Relaxed structures: Nb4W

Biaxial strain was applied to Nb4W in the (001) plane. Positive strain is tensile. Indices refer to the conventional cell of the ordered crystal (C2/m). On the cubic axes of the simpler crystal in which Nb and W aren't told apart, (001) is of the type {310}. The atoms and the rest of the lattice relaxed, so that the only stress is the imposed one.

Nb4W (I4/m), relaxed in PBEsol (our DFT code):
{"group": "I4/m", "cell": {"a": 7.273, "c": 3.227}, "sites": [["Nb", "8h", 0.0985, 0.2957, 0.5], ["W", "2a", 0, 0, 0]]}

Nb4W (started in I4/m), relaxed in vdW-DF3-opt2 (Quantum ESPRESSO):
{"group": "P-1", "cell": {"a": 3.24, "b": 5.408, "c": 5.41, "alpha": 84.94, "beta": 72.64, "gamma": 72.7}, "sites": [["Nb", "2i", 0.2042, 0.1973, 0.3943], ["Nb", "2i", 0.4015, 0.3943, 0.8028], ["W", "1a", 0, 0, 0]]}

Nb4W (started in I4/m), relaxed in rev-vdW-DF2 (CP2K):
{"group": "P-1", "cell": {"a": 3.25, "b": 5.421, "c": 5.422, "alpha": 84.89, "beta": 72.57, "gamma": 72.61}, "sites": [["Nb", "2i", 0.2043, 0.1972, 0.3942], ["Nb", "2i", 0.4014, 0.3942, 0.8029], ["W", "1a", 0, 0, 0]]}

Nb4W (I4/m), -0.75% biaxial strain in the (001) plane, relaxed in PBEsol (our DFT code):
{"group": "P-1", "cell": {"a": 3.203, "b": 5.347, "c": 5.429, "alpha": 85.33, "beta": 72.89, "gamma": 72.61}, "sites": [["Nb", "2i", 0.2041, 0.3946, 0.1971], ["Nb", "2i", 0.4016, 0.8027, 0.3942], ["W", "1a", 0, 0, 0]]}

Nb4W (I4/m), -0.75% biaxial strain in the (001) plane, relaxed in r2SCAN (our DFT code):
{"group": "P-1", "cell": {"a": 3.227, "b": 5.395, "c": 5.48, "alpha": 84.49, "beta": 72.94, "gamma": 72.61}, "sites": [["Nb", "2i", 0.2051, 0.1972, 0.3926], ["Nb", "2i", 0.4021, 0.3929, 0.8029], ["W", "1a", 0, 0, 0]]}

Nb4W (I4/m), -0.75% biaxial strain in the (001) plane, relaxed in rev-vdW-DF2 (CP2K):
{"group": "P-1", "cell": {"a": 3.225, "b": 5.38, "c": 5.462, "alpha": 85.31, "beta": 72.85, "gamma": 72.58}, "sites": [["Nb", "2i", 0.2041, 0.3945, 0.1971], ["Nb", "2i", 0.4015, 0.8028, 0.3942], ["W", "1a", 0, 0, 0]]}

Nb4W (I4/m), +0.75% biaxial strain in the (001) plane, relaxed in PBEsol (our DFT code):
{"group": "P-1", "cell": {"a": 3.251, "b": 5.344, "c": 5.429, "alpha": 84.49, "beta": 72.62, "gamma": 72.5}, "sites": [["Nb", "2i", 0.2043, 0.1972, 0.3941], ["Nb", "2i", 0.4012, 0.3945, 0.8029], ["W", "1a", 0, 0, 0]]}

Nb4W (I4/m), +1.5% biaxial strain in the (001) plane, relaxed in PBEsol (our DFT code):
{"group": "P-1", "cell": {"a": 3.275, "b": 5.303, "c": 5.469, "alpha": 83.88, "beta": 72.62, "gamma": 72.16}, "sites": [["Nb", "2i", 0.2044, 0.197, 0.3941], ["Nb", "2i", 0.401, 0.3949, 0.803], ["W", "1a", 0, 0, 0]]}

Nb4W (I4/m), +1.5% biaxial strain in the (001) plane, relaxed in vdW-DF3-opt2 (Quantum ESPRESSO):
{"group": "P-1", "cell": {"a": 3.289, "b": 5.323, "c": 5.491, "alpha": 83.87, "beta": 72.63, "gamma": 72.14}, "sites": [["Nb", "2i", 0.2044, 0.1971, 0.3941], ["Nb", "2i", 0.401, 0.395, 0.8029], ["W", "1a", 0, 0, 0]]}

Nb4W (I4/m), +1.5% biaxial strain in the (001) plane, relaxed in r2SCAN (our DFT code):
{"group": "P-1", "cell": {"a": 3.3, "b": 5.347, "c": 5.518, "alpha": 85.81, "beta": 72.61, "gamma": 72.16}, "sites": [["Nb", "2i", 0.2049, 0.3932, 0.1969], ["Nb", "2i", 0.4022, 0.8032, 0.3926], ["W", "1a", 0, 0, 0]]}

Nb4W (I4/m), +1.5% biaxial strain in the (001) plane, relaxed in HSE12 (our DFT code) (doubtful: the k-mesh, or the interpolation on it, may be too coarse):
{"group": "P-1", "cell": {"a": 3.277, "b": 5.311, "c": 5.512, "alpha": 87.23, "beta": 72.84, "gamma": 72.16}, "sites": [["Nb", "2i", 0.2049, 0.3927, 0.1976], ["Nb", "2i", 0.4013, 0.8056, 0.3915], ["W", "1a", 0, 0, 0]]}

Nb4W (I4/m), +1.5% biaxial strain in the (001) plane, relaxed in rev-vdW-DF2 (CP2K):
{"group": "P-1", "cell": {"a": 3.298, "b": 5.339, "c": 5.502, "alpha": 83.89, "beta": 72.58, "gamma": 72.07}, "sites": [["Nb", "2i", 0.2044, 0.197, 0.394], ["Nb", "2i", 0.401, 0.3947, 0.8031], ["W", "1a", 0, 0, 0]]}

Nb4W (I4/m), +1.5% biaxial strain in the (001) plane, other dimensions held, relaxed in PBEsol (our DFT code):
{"group": "P-1", "cell": {"a": 3.275, "b": 5.395, "c": 5.469, "alpha": 84.88, "beta": 72.62, "gamma": 72.43}, "sites": [["Nb", "2i", 0.2047, 0.1972, 0.3932], ["Nb", "2i", 0.4015, 0.3935, 0.8034], ["W", "1a", 0, 0, 0]]}

Nb4W (I4/m), +1.5% biaxial strain in the (001) plane, other dimensions held, relaxed in r2SCAN (our DFT code):
{"group": "P-1", "cell": {"a": 3.3, "b": 5.445, "c": 5.518, "alpha": 84.75, "beta": 72.61, "gamma": 72.46}, "sites": [["Nb", "2i", 0.2057, 0.3916, 0.1965], ["Nb", "2i", 0.4029, 0.8027, 0.3914], ["W", "1a", 0, 0, 0]]}

Nb4W (I4/m), +1.5% biaxial strain in the (001) plane, other dimensions held, relaxed in rev-vdW-DF2 (CP2K):
{"group": "P-1", "cell": {"a": 3.298, "b": 5.428, "c": 5.502, "alpha": 84.83, "beta": 72.58, "gamma": 72.38}, "sites": [["Nb", "2i", 0.2048, 0.1971, 0.3932], ["Nb", "2i", 0.4015, 0.3934, 0.8034], ["W", "1a", 0, 0, 0]]}
